Relaxed structures: P4/nmm ZrS(001) on Im-3m Li(100)

1 cell of ZrS(001) on 1 of Li(100), with [010] along [001]; the film is strained by −3.3% and −3.3% in the plane and +4.5% along its normal. The learned potential PET-MAD placed the film on the substrate, for up to three pairs of terminations. DFT then relaxed up to 6 Å on each side of the interface, with the rest of the substrate held and the rest of the film rigid, and the same atoms of each slab alone.

The interface (7 Li, 6 S and 6 Zr atoms), relaxed in r2SCAN+rVV10:
19
Lattice="3.4739 0 0 0 3.4739 0 0 0 40.32" pbc="T T F"
Li 0.001 0.014 6.521
Li 1.738 1.748 8.37
Li 0 0.004 10.047
Li 1.737 1.737 11.733
Li 0.002 0 13.465
Li 1.741 1.737 15.15
Li 0.005 0.001 16.911
S 0.004 1.739 18.696
Zr 1.741 0.002 19.592
Zr 0.005 1.739 21.597
S 1.741 0.002 22.358
S 0.014 1.734 24.546
Zr 1.752 3.471 25.294
Zr 0.014 1.732 27.304
S 1.751 3.469 28.054
S 0.015 1.731 30.446
Zr 1.752 3.468 31.26
Zr 0.013 1.73 33.168
S 1.749 3.468 33.967

The slab of Im-3m Li(100) alone (7 Li atoms), relaxed in r2SCAN+rVV10:
7
Lattice="3.4739 0 0 0 3.4739 0 0 0 24" pbc="T T F"
Li 0.001 0.014 6.806
Li 1.738 1.748 8.656
Li 0 0.004 10.333
Li 1.737 1.737 12.019
Li 0.002 3.471 13.67
Li 1.741 1.733 15.412
Li 0.006 3.47 17.282

The strained slab of P4/nmm ZrS(001) alone (6 S and 6 Zr atoms), relaxed in r2SCAN+rVV10:
12
Lattice="3.4739 0 0 0 3.4739 0 0 0 28.8" pbc="T T F"
S 0.022 1.734 6.813
Zr 1.759 3.471 7.689
Zr 0.022 1.734 9.651
S 1.759 3.471 10.434
S 0.023 1.737 12.645
Zr 1.76 0 13.392
Zr 0.022 1.735 15.402
S 1.759 3.472 16.152
S 0.024 1.734 18.544
Zr 1.761 3.471 19.358
Zr 0.022 1.733 21.266
S 1.758 3.47 22.066
